Relaxed structures: amorphous SiO2/HfO2 with an oxide layer of 50% Ba and 50% Ho

Each slab has the added oxide between SiO2 below and HfO2 above. Learned potentials melted, quenched and relaxed it. DFT then relaxed only its middle, for up to 12 steps.

A slab (Ba4Hf24Ho4O106Si24), relaxed in r2SCAN:
162
Lattice="10.5 0 0 0 10.5 0 0 0 29" pbc="T T F"
O 3.771 7.743 5.134
O 9.585 5.311 5.238
O 9.933 0.17 5.412
O 9.465 2.635 5.361
O 1.26 6.575 5.411
O 5.697 9.625 5.415
O 1.648 9.165 5.512
O 7.476 1.032 5.775
Si 2.315 7.725 5.83
O 9.752 8.157 5.791
O 6.062 6.858 5.905
Si 5.131 8.196 5.921
Si 10.224 6.617 5.976
Si 9.016 1.282 6.128
O 4.958 1.707 6.111
Si 0.182 9.459 6.128
Si 6.038 0.501 6.237
Si 9.757 3.975 6.166
O 5.662 4.224 6.48
O 0.708 3.971 6.883
Si 4.71 3.021 7.049
O 3.136 3.356 7.077
Si 5.891 5.716 7.079
O 8.655 4.036 7.354
O 2.402 7.455 7.44
O 9.818 6.382 7.547
O 4.741 8.423 7.492
O 9.345 1.273 7.749
O 0.458 9.829 7.704
O 6.136 0.165 7.797
Si 1.774 3.389 7.948
O 4.539 5.926 7.971
O 7.151 5.95 8.068
Si 8.667 5.42 8.188
Si 3.788 7.325 8.247
O 1.317 1.88 8.379
Si 0.189 0.711 8.538
O 5.104 2.772 8.594
O 1.991 4.333 9.214
Si 6.306 10.385 9.33
O 7.615 9.424 9.477
O 8.981 5.483 9.792
O 3.877 7.563 9.846
O 4.863 9.952 9.851
O 10.078 0.227 9.972
O 6.667 1.261 10.125
Si 5.627 2.571 10.127
O 9.732 8.081 10.199
Si 8.969 9.512 10.376
O 6.543 3.74 10.672
O 0.921 6.183 10.705
Si 9.853 6.531 10.698
Si 1.54 4.633 10.762
Si 4.118 8.91 10.863
O 4.366 2.205 11.121
O 0.445 3.623 11.264
O 2.719 9.333 11.424
Ba 5.692 5.955 11.515
Ba 8.804 2.477 11.555
O 2.936 4.83 11.608
O 5.315 8.589 11.935
O 8.601 9.853 11.873
O 9.366 6.541 12.243
Ba 0.822 8.714 12.735
Si 4.405 2.079 12.759
Ho 6.692 9.902 13.107
O 5.801 1.42 13.202
Si 3.229 4.778 13.242
O 3.132 1.307 13.408
O 4.445 3.634 13.364
O 7.435 5.248 13.433
O 3.881 6.207 13.638
Si 8.508 6.418 13.67
O 7.913 7.925 13.929
O 8.399 1.046 13.985
O 1.929 4.281 13.975
O 0.635 0.677 14.066
Si 2.249 0.515 14.531
O 2.565 9.425 14.607
Si 9.759 1.234 14.841
Ba 6.949 3.281 14.945
O 9.517 6.097 14.911
O 5.677 9.285 14.966
O 9.832 2.816 15.234
Ho 3.959 7.715 15.239
Ho 0.538 4.678 15.43
Ho 7.274 8.428 15.937
O 2.361 1.208 15.986
O 2.19 6.27 16.043
O 9.599 0.301 16.196
O 5.859 6.794 16.155
O 0.335 4.794 17.685
O 7.325 10.127 17.734
O 7.455 2.207 17.79
O 7.584 4.979 17.798
O 3.886 7.637 17.764
Hf 2.518 1.122 17.935
O 4.212 2.327 17.906
O 4.108 5.084 17.863
O 7.738 7.5 17.928
O 4.162 10.306 17.874
Hf 9.146 0.994 17.988
O 0.524 1.918 18.014
Hf 2.318 6.229 17.965
O 0.44 7.392 17.971
Hf 5.809 6.178 18.059
Hf 5.787 0.914 18.344
Hf 9.294 6.095 18.315
O 2.026 9.954 19.053
O 9.415 9.919 19.221
Hf 3.981 8.863 19.335
Hf 0.537 3.473 19.36
Hf 7.529 3.591 19.389
Hf 4.036 3.699 19.394
O 2.2 4.702 19.448
Hf 7.531 8.85 19.411
Hf 0.545 8.68 19.466
O 5.836 4.713 19.64
O 9.306 4.708 19.734
O 5.767 7.492 19.709
O 2.361 2.216 19.808
O 9.198 2.185 19.812
O 5.799 9.991 19.776
O 5.858 2.198 19.899
O 9.253 7.44 19.931
O 2.322 7.51 19.869
O 0.535 3.359 21.517
O 4.041 3.358 21.511
O 7.54 3.359 21.514
O 0.54 8.609 21.527
O 4.042 8.61 21.527
O 7.544 8.613 21.529
O 0.54 0.832 21.715
O 4.04 0.83 21.714
O 7.54 0.831 21.721
O 0.542 6.084 21.715
O 4.041 6.084 21.71
O 7.541 6.086 21.716
Hf 2.29 1.948 21.997
Hf 5.79 1.946 21.999
Hf 9.289 1.949 22.003
Hf 2.292 7.201 22.008
Hf 5.791 7.201 22.007
Hf 9.291 7.202 22.009
Hf 0.54 4.612 23.101
Hf 4.04 4.611 23.096
Hf 7.538 4.611 23.099
Hf 0.54 9.866 23.11
Hf 4.04 9.865 23.111
Hf 7.54 9.863 23.114
O 2.29 0.515 23.532
O 5.787 0.512 23.535
O 9.291 0.514 23.536
O 2.291 3.319 23.466
O 5.789 3.317 23.468
O 9.287 3.319 23.474
O 2.292 5.759 23.529
O 5.788 5.758 23.528
O 9.29 5.759 23.529
O 2.29 8.571 23.481
O 5.792 8.569 23.483
O 9.293 8.571 23.484

A slab (Ba4Hf24Ho4O106Si24), relaxed in r2SCAN:
162
Lattice="10.5 0 0 0 10.5 0 0 0 30" pbc="T T F"
O 0.125 0.099 5.422
O 0.422 7.996 5.48
O 2.744 9.601 5.629
O 8.546 9.056 5.726
O 8.246 1.367 5.846
Si 1.164 9.407 5.888
O 7.656 3.997 6.031
O 8.871 6.288 5.989
Si 9.131 0.048 6.129
Si 9.46 7.758 6.209
O 4.395 0.877 6.579
O 6.388 6.367 6.566
O 4.925 8.612 6.644
Si 7.792 2.586 6.836
Si 7.702 5.45 6.765
Si 3.871 9.848 6.814
O 3.899 6.18 7.286
Si 5.206 7.167 7.327
O 3.931 3.467 7.39
O 6.352 2.299 7.49
O 1.158 9.436 7.499
Si 4.771 2.083 7.622
O 9.624 7.905 7.845
O 9.299 10.493 7.758
O 8.867 2.793 8.047
Si 3.706 4.853 8.222
Si 10.282 9.322 8.306
O 7.91 5.144 8.371
O 3.472 9.816 8.402
O 2.251 5.004 8.921
O 5.641 7.363 8.892
O 4.45 1.598 9.135
Si 8.786 3.986 9.158
O 10.245 4.675 9.343
O 4.74 5.016 9.516
Si 3.767 0.245 9.678
O 0.045 9.33 9.85
Si 1.153 4.66 10.059
Si 4.941 6.547 10.107
O 2.384 0.732 10.327
O 8.118 3.546 10.512
O 3.491 7.201 10.451
O 1.327 3.158 10.737
O 4.712 10.036 10.768
O 1.301 5.897 11.136
Si 1.542 1.668 11.332
Si 0.319 9.519 11.395
O 5.792 6.467 11.491
Si 2.316 7.087 11.573
O 0.336 0.621 11.714
O 1.67 8.64 11.776
O 7.154 9.855 11.781
Ba 6.335 3.378 12.144
O 9.621 8.815 12.181
Si 5.575 10.087 12.151
O 2.322 1.816 12.735
Si 8.172 9.078 12.784
O 5.127 8.658 12.95
O 2.962 6.894 13.023
Si 5.964 7.198 12.966
O 5.289 0.835 13.063
O 7.517 7.639 13.118
O 4.108 3.55 13.74
O 1.723 4.322 13.651
Si 2.629 2.942 13.844
O 5.559 6.217 14.148
Ho 2.963 8.935 14.053
O 8.372 9.963 14.107
O 9.722 4.157 14.228
O 0.362 6.572 14.463
Si 0.548 4.987 14.629
O 7.186 3.372 14.686
Ho 3.559 5.551 14.733
O 1.087 9.404 14.933
O 9.27 1.729 15.111
Si 8.71 3.286 15.149
O 2.375 2.28 15.309
Si 8.629 0.303 15.455
Ba 5.165 1.806 15.654
O 3.323 7.534 15.675
O 3.565 10.179 15.796
Hf 0.013 7.981 15.879
O 1.287 4.83 16.062
O 8.528 7.502 16.18
O 7.255 0.276 16.321
Ho 1.53 0.516 16.49
O 4.079 4.379 16.543
O 9.599 9.924 16.453
O 8.862 3.861 16.646
Ba 6.634 5.388 16.754
Hf 2.366 3.542 17.24
O 5.811 8.302 17.176
Hf 3.867 8.683 17.16
Hf 7.692 8.891 17.227
O 0.603 2.317 17.39
O 0.847 7.893 17.607
O 3.282 1.901 18.02
O 2.357 9.957 18.288
Hf 9.409 2.869 18.352
O 7.29 3.203 18.629
O 3.454 7.583 18.779
O 8.751 0.971 18.9
O 7.99 8.058 18.938
O 2.145 4.356 19.07
O 5.04 0.036 19.395
O 9.483 4.52 19.499
Hf 1.704 8.217 19.476
Hf 3.263 0.744 19.738
O 5.583 5.339 19.721
Ho 6.726 1.285 19.908
O 0.061 9.41 20.127
O 0.271 2.404 20.18
O 0.363 6.707 20.219
Hf 7.261 4.296 20.322
Ba 5.489 7.932 20.348
Hf 3.991 4.25 20.439
Hf 0.768 4.605 20.491
Hf 9.172 7.85 20.502
Hf 9.783 0.722 20.596
O 5.616 2.978 20.65
O 2.689 9.571 20.837
O 2.931 2.532 20.909
O 2.697 5.741 21.038
O 7.958 6.196 21.002
O 8.099 9.727 21.009
O 8.175 2.477 21.052
O 4.151 0.824 22.6
O 9.403 0.826 22.611
O 4.151 4.331 22.605
O 9.402 4.328 22.613
O 4.15 7.824 22.602
O 9.403 7.822 22.612
O 1.624 0.824 22.798
O 6.875 0.825 22.802
O 1.621 4.328 22.792
O 6.876 4.326 22.802
O 1.621 7.822 22.798
O 6.875 7.826 22.804
Hf 2.74 2.577 23.08
Hf 7.993 2.575 23.092
Hf 2.741 6.075 23.084
Hf 7.993 6.077 23.096
Hf 2.739 9.573 23.082
Hf 7.991 9.576 23.094
Hf 0.158 0.824 24.193
Hf 5.401 0.824 24.186
Hf 0.159 4.325 24.193
Hf 5.405 4.326 24.189
Hf 0.156 7.823 24.196
Hf 5.4 7.825 24.19
O 1.306 2.578 24.609
O 4.108 2.576 24.554
O 6.549 2.575 24.613
O 9.363 2.575 24.567
O 1.305 6.07 24.616
O 4.107 6.084 24.563
O 6.549 6.074 24.617
O 9.36 6.081 24.572
O 1.306 9.572 24.615
O 4.108 9.577 24.555
O 6.55 9.576 24.618
O 9.364 9.577 24.565

A slab (Ba4Hf24Ho4O106Si24), relaxed in r2SCAN:
162
Lattice="10.5 0 0 0 10.5 0 0 0 29" pbc="T T F"
O 7.008 1.477 5.078
O 7.602 4.289 5.111
O 7.91 9.407 5.163
O 3.692 1.853 5.278
O 8.846 6.849 5.336
O 3.615 4.779 5.378
O 2.352 7.379 5.453
O 5.194 10.15 5.482
O 0.074 8.82 5.686
Si 6.789 10.482 5.722
Si 7.038 2.917 5.847
O 2.514 9.981 5.78
Si 9.007 8.393 5.889
Si 3.836 0.393 6.032
Si 3.943 3.288 6.032
Si 7.943 5.652 5.983
Si 2.973 6.073 6.201
Si 1.629 8.667 6.174
O 6.534 6.389 6.295
O 5.534 3.272 6.388
O 8.116 2.613 7.013
O 1.665 5.462 6.952
O 4.109 6.675 7.207
O 2.869 3.189 7.262
O 8.678 5.124 7.347
O 6.96 10.434 7.343
O 8.649 8.45 7.487
O 3.984 0.674 7.637
O 0.127 3.354 7.566
Si 5.672 6.67 7.626
Si 1.584 4.051 7.73
O 1.655 8.47 7.8
Si 9.042 3.619 7.861
O 6.181 8.06 8.322
Si 7.398 9.168 8.263
Ba 10.272 0.272 8.549
O 5.913 5.393 8.595
Si 3.331 0.447 9.132
O 1.854 0.994 9.139
Si 2.389 8.081 9.245
O 1.541 4.405 9.311
O 8.865 3.38 9.423
O 3.425 9.3 9.399
O 3.023 6.609 9.49
O 7.926 9.794 9.639
O 4.046 4.179 9.739
Si 5.469 4.849 10.112
Si 2.756 5.101 10.099
O 1.123 8.009 10.209
O 4.223 1.168 10.295
O 6.605 3.818 10.58
Si 8.21 4.055 10.801
O 8.42 5.682 10.763
O 10.337 10.021 11.001
Si 7.51 9.684 11.274
O 5.974 10.105 11.272
O 5.049 5.831 11.41
O 7.456 8.077 11.475
Si 0.363 8.607 11.498
Si 4.715 0.488 11.684
O 2.579 5.052 11.699
O 8.859 3.308 12.029
Si 8.393 6.816 11.955
O 9.879 7.464 12.039
O 3.675 9.808 12.097
Ho 9.987 1.425 12.237
O 8.224 0.075 12.365
Si 3.962 5.24 12.601
O 1.625 0.869 12.843
O 1.401 8.723 12.77
O 4.959 1.39 12.999
O 4.742 3.906 13.073
Si 2.419 10.006 13.064
O 7.837 6.317 13.329
O 3.516 6.082 13.892
Ba 5.619 7.884 13.931
Si 4.658 2.612 14.107
O 9.899 1.632 14.205
O 2.804 9.758 14.602
O 3.142 2.635 14.708
Ba 7.848 0.62 15.127
Ho 1.315 1.232 15.121
Ba 8.053 4.574 15.077
Ho 1.345 8.136 15.145
O 5.786 2.644 15.284
Ho 2.316 4.562 15.612
O 0.759 6.157 15.722
O 6.169 6.361 15.738
O 0.188 9.788 15.706
O 6.101 9.463 15.78
O 0.731 3.155 15.856
O 4.066 4.559 17.247
O 1.625 8.12 17.337
O 1.465 1.054 17.42
O 4.181 1.054 17.447
O 6.728 1.129 17.436
O 6.71 4.377 17.448
O 9.441 1.105 17.504
O 9.451 4.594 17.51
Hf 5.491 6.133 17.485
O 4.452 7.997 17.54
O 9.538 8.019 17.544
Hf 5.44 9.897 17.528
Hf 5.525 2.736 17.69
O 1.514 4.607 17.668
Hf 0.314 2.841 17.827
Hf 0.331 6.325 17.787
Hf 0.266 9.829 17.761
O 7.049 6.473 18.778
O 7.034 9.579 18.79
Hf 2.871 1.024 19.012
Hf 8.099 1.049 19
Hf 8.099 4.529 19.003
Hf 2.99 8.079 18.999
Hf 2.947 4.589 19.084
Hf 8.277 8.027 19.089
O 1.772 6.419 19.25
O 1.754 9.787 19.211
O 1.773 2.773 19.276
O 6.963 2.763 19.262
O 4.312 2.868 19.39
O 9.474 2.826 19.469
O 4.296 6.209 19.456
O 9.524 6.261 19.504
O 4.272 9.83 19.463
O 9.507 9.834 19.479
O 8.384 1.043 21.143
O 3.134 1.06 21.143
O 8.384 4.544 21.137
O 3.135 4.554 21.137
O 8.384 8.047 21.141
O 3.134 8.063 21.14
O 0.414 1.054 21.339
O 5.664 1.052 21.336
O 0.413 4.551 21.338
O 5.663 4.551 21.332
O 0.411 8.056 21.34
O 5.663 8.055 21.334
Hf 4.548 2.802 21.622
Hf 9.799 2.801 21.624
Hf 4.552 6.303 21.618
Hf 9.801 6.3 21.623
Hf 4.547 9.804 21.625
Hf 9.797 9.803 21.627
Hf 7.133 1.046 22.727
Hf 1.884 1.056 22.73
Hf 7.136 4.546 22.723
Hf 1.889 4.554 22.725
Hf 7.135 8.047 22.726
Hf 1.886 8.057 22.727
O 3.182 2.809 23.098
O 5.987 2.8 23.15
O 8.428 2.795 23.095
O 0.744 6.306 23.15
O 3.185 6.306 23.091
O 5.991 6.3 23.146
O 8.433 6.291 23.096
O 3.18 9.808 23.1
O 8.428 9.792 23.101
O 0.739 2.806 23.155
O 0.737 9.808 23.156
O 5.986 9.8 23.153

A slab (Ba4Hf24Ho4O106Si24), relaxed in r2SCAN:
162
Lattice="10.5 0 0 0 10.5 0 0 0 30" pbc="T T F"
O 0.666 5.363 5.487
O 9.705 2.914 5.569
O 4.953 0.424 5.927
O 2.442 7.147 5.856
O 10.183 0.298 5.996
O 7.594 1.298 6.007
O 0.193 8.203 6.093
O 2.316 9.972 6.093
Si 9.18 1.547 6.345
Si 10.303 4.247 6.302
O 4.221 5.457 6.335
Si 0.956 6.766 6.31
O 5.508 2.968 6.462
Si 6.073 1.426 6.609
O 6.653 5.391 6.6
O 4.506 8.368 6.555
Si 0.749 9.684 6.559
Si 3.874 9.891 6.63
O 9.153 5.271 6.761
Si 3.725 6.947 6.792
Si 5.353 4.503 6.979
O 0.578 3.699 7.623
Si 7.882 5.614 7.605
O 9.308 1.839 7.944
O 0.909 6.389 7.909
O 6.154 0.969 8.175
O 0.769 9.697 8.192
O 3.804 10.355 8.194
O 7.91 7.113 8.256
O 3.369 6.848 8.389
O 5.13 4.514 8.6
Si 10.492 2.656 8.719
O 7.689 4.542 8.827
Si 4.909 0.551 9.144
O 1.204 1.643 9.097
Si 2.011 6.292 9.095
Si 0.896 0.104 9.501
Si 6.318 4.634 9.686
O 2.229 4.836 9.812
O 4.258 1.846 9.874
Si 7.644 7.066 9.916
O 9.897 3.361 10.03
O 9.959 0.104 10.274
O 6.322 6.142 10.268
O 1.474 7.224 10.319
O 5.677 10.264 10.303
O 7.333 8.479 10.561
O 2.016 10.104 10.558
O 8.917 6.437 10.662
O 6.209 3.463 10.775
Si 4.874 2.622 11.161
Si 2.396 4.402 11.383
Si 6.711 9.672 11.409
Si 10.103 3.36 11.637
O 3.797 3.697 11.678
Si 9.588 0.403 11.819
O 1.218 3.407 11.864
Si 1.437 7.045 11.939
O 8.06 10.394 12.039
O 9.554 1.963 12.241
Si 1.942 9.879 12.16
O 5.289 1.611 12.323
O 2.365 5.752 12.293
Si 9.031 6.171 12.3
O 9.354 4.549 12.381
O 10.487 6.909 12.6
O 2.163 8.341 12.574
O 5.669 9.518 12.667
O 0.421 10.331 12.656
O 3.156 0.196 12.864
Si 4.794 0.325 13.192
O 7.821 6.623 13.174
Ba 5.434 6.48 14.455
O 5.077 0.651 14.7
Ba 1.854 1.26 15.179
O 3.128 3.568 15.46
O 3.523 8.946 15.62
O 0.387 3.247 15.723
O 6.354 4.3 15.725
O 6.465 8.375 15.924
Ba 8.488 2.937 16.046
Hf 1.655 4.671 16.256
O 0.006 9.899 16.395
Hf 5.116 9.855 16.358
Ho 4.856 3.019 16.524
O 3.071 6.222 16.528
O 0.362 6.272 16.462
Ho 1.776 8.16 16.592
Ho 8.428 9.153 16.554
O 7.052 0.499 16.74
O 3.693 0.981 16.884
Ba 6.834 6.064 17.713
O 8.991 7.497 18.024
O 4.75 4.484 18.259
O 1.673 4.58 18.28
O 8.898 4.644 18.298
O 4.835 7.422 18.278
O 1.977 9.706 18.377
Ho 0.016 0.415 18.451
O 5.359 2.018 18.495
Hf 10.339 6.07 18.519
O 1.662 7.172 18.546
O 5.202 9.973 18.484
Hf 3.453 6.084 18.648
O 8.534 9.872 18.561
O 8.849 1.957 18.678
O 1.566 1.861 18.83
Hf 3.43 0.773 18.88
Hf 7.015 0.788 18.905
Hf 5.246 3.418 20.006
Hf 1.85 3.453 20.029
Hf 8.549 3.538 19.983
O 6.942 7.491 19.998
Hf 5.19 8.512 19.991
Hf 8.651 8.463 20.025
Hf 1.719 8.525 20.083
O 10.342 7.284 20.223
O 6.96 2.236 20.343
O 3.548 2.253 20.286
O 3.438 7.404 20.334
O 10.48 4.396 20.401
O 6.913 4.718 20.374
O 3.393 4.772 20.424
O 0.018 9.919 20.41
O 3.438 9.956 20.488
O 6.896 9.992 20.502
O 1.689 3.546 22.142
O 5.192 3.543 22.137
O 8.691 3.547 22.137
O 1.698 8.797 22.124
O 5.192 8.795 22.135
O 8.691 8.797 22.128
O 1.695 0.826 22.321
O 5.196 0.822 22.333
O 8.693 0.825 22.328
O 1.697 6.071 22.326
O 5.195 6.071 22.327
O 8.695 6.075 22.325
Hf 3.445 4.956 22.62
Hf 6.945 4.957 22.616
Hf 10.444 4.959 22.621
Hf 3.444 10.208 22.613
Hf 6.945 10.209 22.618
Hf 10.444 10.212 22.607
Hf 1.694 2.291 23.722
Hf 5.195 2.294 23.722
Hf 8.695 2.296 23.721
Hf 1.697 7.548 23.71
Hf 5.196 7.542 23.717
Hf 8.696 7.547 23.713
O 3.441 1.145 24.141
O 6.947 1.146 24.149
O 10.447 1.148 24.138
O 3.444 3.588 24.096
O 6.942 3.588 24.091
O 10.438 3.592 24.098
O 3.447 6.398 24.142
O 6.946 6.396 24.141
O 10.446 6.402 24.14
O 3.439 8.84 24.087
O 6.948 8.837 24.09
O 10.446 8.843 24.077

A slab (Ba4Hf24Ho4O106Si24), relaxed in r2SCAN:
162
Lattice="10.5 0 0 0 10.5 0 0 0 30" pbc="T T F"
O 6.724 8.22 5.437
O 9.567 7.525 5.459
O 1.742 6.793 5.914
O 4.538 7.1 5.958
Si 8.147 7.855 6.227
Si 0.199 6.823 6.437
Si 5.357 8.448 6.376
O 7.968 3.675 6.607
O 10.166 5.298 6.686
Si 3.17 6.574 6.687
O 4.016 9.436 6.718
O 6.979 1.038 6.899
O 5.403 3.307 6.887
O 3.407 5.007 6.938
O 8.493 9.266 7.009
O 7.877 6.436 7.071
Si 6.842 2.643 7.235
Si 8.683 5.002 7.293
O 6.141 8.973 7.733
Si 7.304 10.127 7.72
O 0.11 7.643 7.839
Si 4.506 4.257 7.854
O 3.148 7.397 8.091
Si 3.329 9.028 8.166
O 1.824 9.548 8.416
O 6.963 2.756 8.845
O 5.345 5.358 8.767
O 3.683 3.305 8.865
O 8.854 4.557 8.866
Si 0.592 8.653 9.003
O 7.638 0.006 9.247
O 9.391 1.949 9.492
O 4.172 9.455 9.482
O 10.077 9.801 9.486
Si 8.356 3.225 9.65
Si 9.044 0.415 9.922
O 0.687 7.666 10.274
Si 3.234 3.657 10.365
Si 5.238 5.722 10.38
O 1.982 4.63 10.63
O 4.313 7.035 10.633
Si 4.735 8.617 10.844
O 6.398 8.558 10.842
O 2.883 2.196 10.984
O 4.546 4.379 11.031
O 6.677 5.992 11.067
O 8.131 3.461 11.211
O 8.719 0.298 11.473
Ba 5.56 1.18 11.595
Si 10.339 7.322 11.617
O 8.747 7.592 11.607
Si 7.123 7.422 11.798
O 0.094 5.771 12.014
Si 1.482 4.916 12.179
O 4.346 9.405 12.165
O 1.424 0.588 12.462
Si 2.205 2.007 12.47
O 0.589 8.315 12.7
O 1.307 3.344 12.786
Si 7.911 3.361 12.863
Si 8.601 0.499 13.061
O 6.366 3.09 13.104
O 2.45 5.717 13.13
O 3.614 2.065 13.308
O 8.825 2.076 13.347
O 6.561 7.467 13.304
Si 0.861 9.823 13.348
O 7.197 10.495 13.6
O 8.437 4.599 13.752
O 9.863 10.275 13.785
O 1.836 9.401 14.513
Ho 1.667 7.102 14.687
Ho 5.853 9.107 14.677
Ba 5.785 5.073 14.762
Si 3.781 1.721 14.912
O 4.538 0.336 15.131
O 2.232 1.624 15.376
O 0.436 5.589 15.359
Hf 9.157 4.723 15.648
O 3.237 5.78 15.717
O 4.395 2.945 15.799
Ho 1.794 3.837 15.837
O 10.309 3.157 15.986
O 8.043 6.443 16.034
Ba 9.141 0.912 16.18
O 9.883 8.42 16.2
O 4.406 8.463 16.375
O 7.288 8.98 16.358
O 7.536 3.697 16.509
Ho 2.69 10.026 16.461
Si 8.437 7.858 16.677
O 1.852 7.906 16.806
Hf 3.615 6.828 17.289
O 0.638 10.479 17.608
O 2.696 3.797 17.826
O 3.345 0.937 17.943
Hf 4.437 2.59 17.917
O 5.416 6.174 17.908
Hf 0.404 8.627 18.029
O 9.389 5.039 18.24
O 8.784 7.791 18.35
O 5.987 1.34 18.4
O 8.987 2.011 18.351
Hf 7.929 3.704 18.438
Ba 5.991 9.283 18.762
O 2.438 6.174 18.9
O 2.394 9.13 19.017
O 5.88 3.784 19.056
Hf 2.453 0.702 19.811
Hf 2.241 4.079 19.752
Hf 5.584 5.791 19.847
O 0.997 2.412 19.862
O 3.699 2.493 19.888
Hf 9.514 6.237 19.853
O 0.417 7.676 19.903
O 4.509 7.542 20.007
Hf 9.663 1.483 20.121
Hf 6.248 1.859 20.301
O 7.587 5.571 20.289
Hf 2.526 7.599 20.289
O 7.952 2.847 20.432
O 7.569 0.246 20.471
O 0.542 5.039 20.533
O 0.517 10.479 20.519
O 3.955 4.947 20.603
O 4.131 10.443 20.595
O 2.337 1.162 22.161
O 5.849 1.163 22.158
O 9.342 1.169 22.158
O 2.345 6.412 22.153
O 5.84 6.414 22.156
O 9.341 6.417 22.153
O 2.343 3.882 22.349
O 5.842 3.884 22.346
O 9.341 9.139 22.349
O 9.342 3.889 22.353
O 2.34 9.134 22.351
O 5.841 9.136 22.355
Hf 0.593 5.001 22.636
Hf 4.092 5 22.637
Hf 7.591 5.003 22.636
Hf 4.091 10.249 22.641
Hf 0.591 10.254 22.642
Hf 7.591 10.255 22.643
Hf 2.341 2.415 23.744
Hf 5.842 2.417 23.74
Hf 9.341 2.416 23.745
Hf 2.34 7.662 23.739
Hf 5.84 7.663 23.742
Hf 9.34 7.667 23.738
O 0.589 1.121 24.119
O 4.093 1.12 24.111
O 7.595 1.122 24.119
O 0.593 6.37 24.108
O 4.091 6.368 24.111
O 7.59 6.371 24.11
O 0.592 3.564 24.168
O 4.092 3.562 24.166
O 7.589 3.565 24.165
O 0.589 8.812 24.166
O 4.088 8.81 24.17
O 7.591 8.813 24.168

A slab (Ba4Hf24Ho4O106Si24), relaxed in r2SCAN:
162
Lattice="10.5 0 0 0 10.5 0 0 0 29" pbc="T T F"
O 8.241 4.316 5.043
O 5.349 4.508 5.176
O 0.232 5.026 5.163
O 10.277 2.437 5.565
O 2.716 5.594 5.576
O 0.695 7.567 5.633
Si 9.689 3.949 5.749
O 0.072 10.287 5.811
Si 6.854 4.629 5.858
O 8.18 1.117 6.005
Si 1.188 6.043 5.98
O 2.595 9.152 5.992
Si 3.985 4.705 6.102
O 5.634 1.477 6.225
O 3.477 3.138 6.34
Si 0.996 9.025 6.3
Si 9.772 1.103 6.363
O 6.851 6.189 6.368
O 5.046 8.304 6.804
Si 7.044 1.832 6.92
Si 4.295 1.884 7.037
O 6.988 3.467 7.01
Si 3.743 9.258 7.141
Si 5.669 6.847 7.307
O 3.729 0.395 7.355
O 9.613 4.097 7.376
O 4.532 5.652 7.352
O 0.929 5.877 7.591
O 0.747 9.041 7.91
O 9.845 1.242 8.015
O 7.288 1.22 8.416
O 4.702 2.615 8.422
Si 10.188 5.199 8.415
O 3.22 8.6 8.534
O 8.946 6.193 8.699
O 6.398 7.083 8.732
Si 8.704 1.193 9.155
Si 1.78 9.083 9.175
Si 7.695 6.678 9.646
O 1.893 0.116 9.759
O 0.107 4.444 9.808
O 8.696 2.583 10.016
Si 4.617 2.723 10.023
O 8.963 10.446 10.096
O 3 2.522 10.311
O 1.367 8.113 10.374
O 5.013 4.214 10.494
O 8.201 7.996 10.482
Si 1.989 1.361 10.77
Si 9.975 3.284 10.777
O 7.461 5.554 10.762
O 5.58 1.804 10.922
O 0.578 2.115 11.03
Si 8.434 9.431 11.249
Ho 6.839 3.62 11.526
O 3.592 7.472 11.813
Si 2.008 7.617 11.826
O 9.274 3.759 12.129
O 7.218 9.903 12.101
O 2.595 0.832 12.197
O 1.261 6.255 12.228
O 9.725 9.194 12.238
Ba 3.292 4.779 12.293
Ba 4.866 9.626 12.46
Ba 9.301 6.415 12.601
O 1.629 8.762 12.957
O 5.943 4.018 13.49
Si 0.224 9.361 13.516
Si 2.11 1.08 13.746
O 0.593 0.453 13.822
O 2.175 2.647 14.082
Ba 9.289 2.597 14.542
O 3.198 0.224 14.649
O 8.916 5.242 14.714
O 10.108 8.655 14.8
O 4.046 5.316 14.903
Si 5.265 4.185 14.95
O 4.473 8.335 15.332
O 4.527 2.828 15.497
O 7.368 1.417 15.786
O 2.112 8.602 15.817
Si 3.448 9.528 15.753
O 0.669 2.106 16.131
Hf 2.438 3.173 16.13
O 6.324 4.706 16.101
Hf 3.037 6.714 16.069
O 1.685 5.101 16.2
O 7.338 9.153 16.239
Hf 8.191 5.568 16.395
Si 7.7 0.143 16.655
Ho 0.167 8.688 16.932
O 4.076 10.106 17.163
O 9.234 0.086 17.404
Ho 5.161 1.856 17.48
O 9.096 4.155 17.454
O 9.5 6.806 17.526
O 2.867 1.808 17.558
O 4.252 6.776 17.626
O 6.909 6.684 17.688
O 1.659 7.105 17.717
Ho 5.742 8.603 17.677
O 3.991 3.947 17.771
O 1.334 10.227 17.884
Hf 0.504 1.488 18.024
O 6.799 0.335 18.092
Hf 0.595 5.377 18.104
O 1.142 3.463 18.185
Hf 5.626 5.107 18.317
O 6.594 3.245 18.454
Hf 8.337 3.655 19.315
Hf 8.313 7.011 19.322
Hf 2.908 10.388 19.283
Hf 2.851 3.263 19.378
Hf 3.01 7.141 19.405
O 7.154 8.643 19.427
Hf 8.353 10.246 19.403
O 9.34 1.755 19.516
O 1.99 5.317 19.548
O 9.651 8.749 19.634
O 4.46 8.783 19.614
O 4.375 1.719 19.686
O 7.216 5.313 19.712
O 9.751 5.283 19.745
O 1.686 1.556 19.778
O 1.965 8.74 19.844
O 4.514 5.419 19.88
O 3.326 0.005 21.424
O 8.576 0.007 21.426
O 3.328 3.511 21.425
O 8.577 3.505 21.425
O 3.327 7.006 21.425
O 8.576 7.009 21.425
O 0.603 0.005 21.622
O 5.856 0.007 21.622
O 0.607 3.506 21.621
O 5.856 3.506 21.623
O 0.605 7.002 21.622
O 5.855 7.008 21.62
Hf 4.744 1.756 21.906
Hf 9.992 1.756 21.907
Hf 4.742 5.257 21.908
Hf 9.992 5.254 21.908
Hf 4.742 8.758 21.907
Hf 9.991 8.754 21.907
Hf 2.078 0.004 23.008
Hf 7.33 0.006 23.012
Hf 2.08 3.506 23.011
Hf 7.329 3.506 23.012
Hf 2.079 7.003 23.011
Hf 7.328 7.007 23.01
O 0.934 1.756 23.434
O 3.376 1.758 23.377
O 6.184 1.756 23.437
O 8.626 1.759 23.383
O 0.932 5.254 23.438
O 3.375 5.259 23.383
O 6.182 5.258 23.435
O 8.623 5.257 23.38
O 0.935 8.754 23.432
O 3.376 8.756 23.382
O 6.185 8.759 23.434
O 8.627 8.757 23.383
